Relaxed structures: GaSb/In0.5625Al0.4375As0.5Sb0.5 on GaSb(001)

Each layer is strained to the substrate's lattice, and an alloy is one quasirandom cell.

A superlattice of the two layers (Al10As12Ga24In14Sb36), relaxed in r2SCAN:
96
Lattice="8.6394 0 0 0 8.6394 0 0 0 36.7652" pbc="T T T"
Ga 8.627 4.3 0.746
Ga 4.332 4.394 0.744
Ga 0.017 0.009 0.793
Ga 4.31 8.562 0.787
Sb 2.16 4.313 2.264
Sb 6.48 4.333 2.29
Sb 2.164 8.635 2.319
Sb 6.482 8.619 2.3
Ga 2.178 2.169 3.816
Ga 6.466 2.158 3.801
Ga 2.15 6.461 3.816
Ga 6.492 6.475 3.837
Sb 8.638 2.163 5.322
Sb 4.316 6.473 5.343
Sb 4.325 2.162 5.353
Sb 0.006 6.473 5.357
Ga 0.003 0.007 6.861
Ga 0.001 4.31 6.867
Ga 4.321 4.321 6.878
Ga 4.319 8.635 6.873
Sb 2.156 0.003 8.396
Sb 6.486 0.001 8.394
Sb 2.155 4.317 8.396
Sb 6.486 4.318 8.393
Ga 2.154 2.162 9.924
Ga 6.487 2.164 9.92
Ga 2.153 6.478 9.92
Ga 6.489 6.476 9.917
Sb 4.321 2.169 11.431
Sb 4.323 6.473 11.429
Sb 0 2.164 11.46
Sb 8.638 6.476 11.458
Ga 4.327 0.002 12.933
Ga 0.003 4.322 12.998
Ga 4.315 4.321 12.966
Ga 8.633 8.638 12.982
Sb 6.457 0.005 14.491
Sb 2.176 4.324 14.518
Sb 6.461 4.32 14.505
Sb 2.183 8.636 14.462
Ga 2.192 2.131 16.008
Ga 6.445 2.158 16.032
Ga 2.199 6.51 16.024
Ga 6.437 6.488 16.021
Sb 0.011 2.138 17.476
Sb 8.636 6.516 17.464
Sb 4.305 2.139 17.6
Sb 4.321 6.508 17.618
Al 4.247 4.316 19.12
Al 4.324 0.013 19.216
In 0.072 4.337 19.151
In 8.617 8.638 19.257
As 2.278 4.337 20.581
As 2.283 8.62 20.61
As 6.341 0.051 20.685
Sb 6.382 4.255 20.695
Al 6.419 2.033 22.146
In 2.229 2.17 22.091
In 2.283 6.465 22.157
In 6.368 6.57 22.287
Sb 8.57 2.11 23.67
Sb 4.402 2.22 23.825
Sb 0.047 6.526 23.821
As 4.282 6.428 23.881
Al 4.342 4.431 25.304
In 8.586 4.269 25.424
In 4.258 8.562 25.415
In 0.086 0.058 25.553
Sb 2.281 4.241 26.946
As 2.229 0.073 27.064
Sb 6.328 4.367 27.064
Sb 6.434 8.609 27.149
Al 2.335 2.066 28.48
Al 6.292 2.182 28.58
In 2.205 6.545 28.564
Al 6.429 6.469 28.701
Sb 0.024 2.162 29.822
As 8.564 6.502 29.945
As 4.279 2.13 30.046
As 4.389 6.503 30.134
Al 4.247 4.304 31.366
Al 4.332 0.013 31.463
In 0.084 4.394 31.474
In 8.6 8.594 31.526
As 2.279 8.604 32.843
As 2.309 4.355 32.868
As 6.338 0.059 32.954
Sb 6.362 4.237 32.961
In 2.211 2.149 34.327
Al 6.432 2.032 34.426
In 2.318 6.491 34.438
In 6.337 6.559 34.524
Sb 8.584 2.131 35.975
Sb 0.027 6.494 36.048
Sb 4.38 2.134 36.073
As 4.302 6.499 36.175
